Relaxed surfaces of NiSe2Cu (P3m1)

Miller indices refer to the conventional cell with roughly a = 3.7 Å, c = 5.8 Å. A slab's termination, or an adsorbate's site, needn't be the most stable one. Unless it was free, the lattice is the bulk crystal's, which may come from another functional.

A (0001) slab (4 Cu, 4 Ni and 8 Se atoms), relaxed in RPBE with the first 8 atoms held:
16
Lattice="3.654 0 0 0 6.3289 0 0 0 27.0336" pbc="T T F"
Se 1.827 1.055 10.865
Se 0 4.219 10.865
Ni 0 0 12.053
Ni 1.827 3.164 12.053
Se 0 2.11 13.517
Se 1.827 5.274 13.517
Cu 1.827 1.055 14.958
Cu 0 4.219 14.958
Se 1.827 4.959 7.021
Cu 0 4.566 8.483
Cu 1.827 0.143 8.753
Se 1.827 0.974 17.244
Se 0 4.25 17.423
Ni 0 0.149 18.323
Ni 1.827 3.029 18.456
Se 0 2.05 19.735

A (0001) slab (4 Cu, 4 Ni and 8 Se atoms), relaxed in RPBE with the first 9 atoms held:
16
Lattice="3.654 0 0 0 6.3289 0 0 0 27.0336" pbc="T T F"
Se 1.827 4.959 5.771
Cu 0 4.566 7.233
Cu 1.827 0.143 7.503
Se 1.827 1.055 9.615
Se 0 4.219 9.615
Ni 0 0 10.803
Ni 1.827 3.164 10.803
Se 0 2.11 12.267
Se 1.827 5.274 12.267
Cu 1.827 1.056 13.55
Cu 0 4.19 13.803
Se 1.827 0.997 15.874
Se 0 4.244 16.211
Ni 0 0.185 16.977
Ni 1.827 2.989 17.198
Se 0 2.011 18.469

A (0001) slab (4 Cu, 4 Ni and 8 Se atoms), relaxed in RPBE with the first 9 atoms held:
16
Lattice="3.654 0 0 0 6.3289 0 0 0 27.0336" pbc="T T F"
Se 0 2.05 6.048
Ni 1.827 3.029 7.327
Ni 0 0.149 7.46
Se 0 4.25 8.36
Se 1.827 0.974 8.54
Cu 1.827 1.055 10.826
Cu 0 4.219 10.826
Se 0 2.11 12.267
Se 1.827 5.274 12.267
Ni 1.827 3.195 13.749
Ni 0 6.308 13.689
Se 1.827 1.033 14.896
Se 0 4.223 14.937
Cu 1.827 0.128 17.01
Cu 0 4.574 17.322
Se 1.827 4.98 18.775

A (0001) slab with OH added as an adsorbate (8 Cu, 1 H, 8 Ni, 1 O and 16 Se atoms), relaxed in RPBE with the first 18 atoms held:
34
Lattice="3.654 6.3289 0 -3.654 6.3289 0 0 0 27.0336" pbc="T T F"
Se -1.827 4.959 5.771
Se 1.827 4.959 5.771
Cu 0 4.566 7.233
Cu 0 10.895 7.233
Cu -1.827 6.472 7.503
Cu 1.827 6.472 7.503
Se 0 4.219 9.615
Se -1.827 7.384 9.615
Se 1.827 7.384 9.615
Se 0 10.548 9.615
Ni 0 0 10.803
Ni -1.827 3.164 10.803
Ni 1.827 3.164 10.803
Ni 0 6.329 10.803
Se 0 2.11 12.267
Se -1.827 5.274 12.267
Se 1.827 5.274 12.267
Se 0 8.438 12.267
Cu 1.827 7.405 13.498
Cu -1.827 7.28 13.793
Cu -0.425 3.981 13.901
Cu 0.425 10.31 13.901
Se 1.827 7.357 15.777
Se -0.015 4.135 16.245
Se -1.827 7.095 16.191
Se 0.015 10.463 16.245
Ni 0.183 6.35 17.223
Ni 3.471 6.35 17.223
Ni 1.827 9.242 17.265
Ni -1.827 9.278 17.279
O 1.827 5.644 18.215
Se -0.002 2.005 18.548
Se 0.002 8.334 18.548
H 1.827 5.987 19.128

A (0001) slab with OH added as an adsorbate (8 Cu, 1 H, 8 Ni, 1 O and 16 Se atoms), relaxed in RPBE with the first 18 atoms held:
34
Lattice="3.654 6.3289 0 -3.654 6.3289 0 0 0 27.0336" pbc="T T F"
Se -1.827 4.959 5.771
Se 1.827 4.959 5.771
Cu 0 4.566 7.233
Cu 0 10.895 7.233
Cu -1.827 6.472 7.503
Cu 1.827 6.472 7.503
Se 0 4.219 9.615
Se -1.827 7.384 9.615
Se 1.827 7.384 9.615
Se 0 10.548 9.615
Ni 0 0 10.803
Ni -1.827 3.164 10.803
Ni 1.827 3.164 10.803
Ni 0 6.329 10.803
Se 0 2.11 12.267
Se -1.827 5.274 12.267
Se 1.827 5.274 12.267
Se 0 8.438 12.267
Cu -1.827 7.371 13.611
Cu 1.827 7.371 13.611
Cu 0 4.223 13.763
Cu 0 10.553 13.756
Se -1.673 7.34 15.944
Se 1.673 7.34 15.944
Se 0 4.279 16.147
Se 0 10.675 16.146
Ni 0 0.304 16.842
Ni -1.814 9.437 17.144
Ni 1.814 9.437 17.144
Ni 0 6.457 17.363
Se 0 2.105 18.337
Se 0 8.588 18.474
O 0 5.518 18.945
H 0 6.114 19.714

A (0001) slab (8 Cu, 8 Ni and 16 Se atoms), relaxed in RPBE with the first 18 atoms held:
32
Lattice="3.654 6.3289 0 -3.654 6.3289 0 0 0 27.0336" pbc="T T F"
Se -1.827 4.959 5.771
Se 1.827 4.959 5.771
Cu 0 4.566 7.233
Cu 0 10.895 7.233
Cu -1.827 6.472 7.503
Cu 1.827 6.472 7.503
Se 0 4.219 9.615
Se -1.827 7.384 9.615
Se 1.827 7.384 9.615
Se 0 10.548 9.615
Ni 0 0 10.803
Ni -1.827 3.164 10.803
Ni 1.827 3.164 10.803
Ni 0 6.329 10.803
Se 0 2.11 12.267
Se -1.827 5.274 12.267
Se 1.827 5.274 12.267
Se 0 8.438 12.267
Cu -1.827 7.388 13.545
Cu 1.827 7.412 13.599
Cu -0.473 3.922 13.952
Cu 0.473 10.251 13.952
Se 1.827 7.145 15.922
Se -1.827 7.169 15.855
Se -0.027 4.05 16.306
Se 0.027 10.379 16.306
Ni -3.627 6.344 16.989
Ni -0.027 6.344 16.989
Ni -1.827 9.096 17.247
Ni 1.827 9.114 17.314
Se 0.018 1.794 18.538
Se -0.018 8.123 18.538

A (0001) slab with O2H added as an adsorbate (8 Cu, 1 H, 8 Ni, 2 O and 16 Se atoms), relaxed in RPBE with the first 18 atoms held:
35
Lattice="3.654 6.3289 0 -3.654 6.3289 0 0 0 27.0336" pbc="T T F"
Se -1.827 4.959 5.771
Se 1.827 4.959 5.771
Cu 0 4.566 7.233
Cu 0 10.895 7.233
Cu -1.827 6.472 7.503
Cu 1.827 6.472 7.503
Se 0 4.219 9.615
Se -1.827 7.384 9.615
Se 1.827 7.384 9.615
Se 0 10.548 9.615
Ni 0 0 10.803
Ni -1.827 3.164 10.803
Ni 1.827 3.164 10.803
Ni 0 6.329 10.803
Se 0 2.11 12.267
Se -1.827 5.274 12.267
Se 1.827 5.274 12.267
Se 0 8.438 12.267
Cu 1.808 7.357 13.481
Cu 0.024 10.577 13.757
Cu -1.74 7.326 13.857
Cu -0.015 5.205 14.021
Se 1.893 7.95 15.674
Se 0.048 10.991 16.113
Se -1.774 7.742 16.232
Se 0.053 4.778 16.369
Ni -0.114 0.506 17.077
Ni -1.829 3.432 17.229
Ni 0.296 7.053 17.262
Ni 1.961 3.718 17.391
O 1.962 6.688 18.274
Se 0.049 9.038 18.574
Se -0.661 1.952 18.787
O 0.848 3.541 18.973
H 1.392 3.278 19.738

A (0001) slab with O2H added as an adsorbate (8 Cu, 1 H, 8 Ni, 2 O and 16 Se atoms), relaxed in RPBE with the first 18 atoms held:
35
Lattice="3.654 6.3289 0 -3.654 6.3289 0 0 0 27.0336" pbc="T T F"
Se -1.827 4.959 5.771
Se 1.827 4.959 5.771
Cu 0 4.566 7.233
Cu 0 10.895 7.233
Cu -1.827 6.472 7.503
Cu 1.827 6.472 7.503
Se 0 4.219 9.615
Se -1.827 7.384 9.615
Se 1.827 7.384 9.615
Se 0 10.548 9.615
Ni 0 0 10.803
Ni -1.827 3.164 10.803
Ni 1.827 3.164 10.803
Ni 0 6.329 10.803
Se 0 2.11 12.267
Se -1.827 5.274 12.267
Se 1.827 5.274 12.267
Se 0 8.438 12.267
Cu -1.827 7.403 13.498
Cu 1.827 7.311 13.748
Cu 0.007 4.218 13.762
Cu -0.007 10.547 13.762
Se -1.827 7.415 15.779
Se 1.827 7.232 16.138
Se 0.011 4.263 16.152
Se -0.011 10.592 16.152
Ni -3.505 6.451 17.186
Ni -0.149 6.451 17.186
Ni -1.827 9.358 17.159
Ni 1.827 9.433 17.209
O -1.827 5.688 18.152
Se 0.004 2.139 18.468
Se -0.004 8.468 18.468
O -1.827 5.621 19.624
H -1.827 6.571 19.867

A (0001) slab with O2H added as an adsorbate (8 Cu, 1 H, 8 Ni, 2 O and 16 Se atoms), relaxed in RPBE with the first 18 atoms held:
35
Lattice="3.654 6.3289 0 -3.654 6.3289 0 0 0 27.0336" pbc="T T F"
Se -1.827 4.959 5.771
Se 1.827 4.959 5.771
Cu 0 4.566 7.233
Cu 0 10.895 7.233
Cu -1.827 6.472 7.503
Cu 1.827 6.472 7.503
Se 0 4.219 9.615
Se -1.827 7.384 9.615
Se 1.827 7.384 9.615
Se 0 10.548 9.615
Ni 0 0 10.803
Ni -1.827 3.164 10.803
Ni 1.827 3.164 10.803
Ni 0 6.329 10.803
Se 0 2.11 12.267
Se -1.827 5.274 12.267
Se 1.827 5.274 12.267
Se 0 8.438 12.267
Cu -1.832 7.385 13.606
Cu 1.803 7.374 13.651
Cu -0.006 10.538 13.735
Cu 0.032 4.216 13.764
Se -1.712 7.245 15.925
Se 1.718 7.426 16.021
Se 0.113 4.24 16.144
Se -0.005 10.621 16.106
Ni -0.007 0.205 16.906
Ni -1.741 9.331 17.161
Ni -1.766 3.157 17.271
Ni 0.078 6.384 17.314
Se 0.099 2.002 18.392
Se 0.071 8.46 18.504
O -1.83 4.802 18.627
O -0.601 5.609 18.886
H -1.983 4.449 19.528

A (0001) slab with O2H added as an adsorbate (8 Cu, 1 H, 8 Ni, 2 O and 16 Se atoms), relaxed in RPBE with the first 18 atoms held:
35
Lattice="3.654 6.3289 0 -3.654 6.3289 0 0 0 27.0336" pbc="T T F"
Se 0 2.05 6.048
Se 0 8.379 6.048
Ni -1.827 9.358 7.327
Ni 1.827 9.358 7.327
Ni 0 0.149 7.46
Ni 0 6.478 7.46
Se 0 4.25 8.36
Se 0 10.579 8.36
Se -1.827 7.303 8.54
Se 1.827 7.303 8.54
Cu 0 4.219 10.826
Cu -1.827 7.384 10.826
Cu 1.827 7.384 10.826
Cu 0 10.548 10.826
Se 0 2.11 12.267
Se -1.827 5.274 12.267
Se 1.827 5.274 12.267
Se 0 8.438 12.267
Ni -0.011 6.347 13.683
Ni 3.646 6.327 13.725
Ni -1.8 9.444 13.747
Ni 1.78 9.484 13.696
Se -0.021 4.213 14.788
Se -1.824 7.315 14.942
Se 1.815 7.397 14.926
Se -0.023 10.551 14.93
Cu -1.805 6.403 17.2
Se -0.467 4.354 17.267
Cu 1.93 7.731 17.302
Cu 0.27 10.679 17.355
Cu 1.569 5.251 17.82
O 0.519 8.86 18.085
O -0.819 8.169 18.331
Se 3.465 6.404 18.569
H -0.737 8.006 19.291
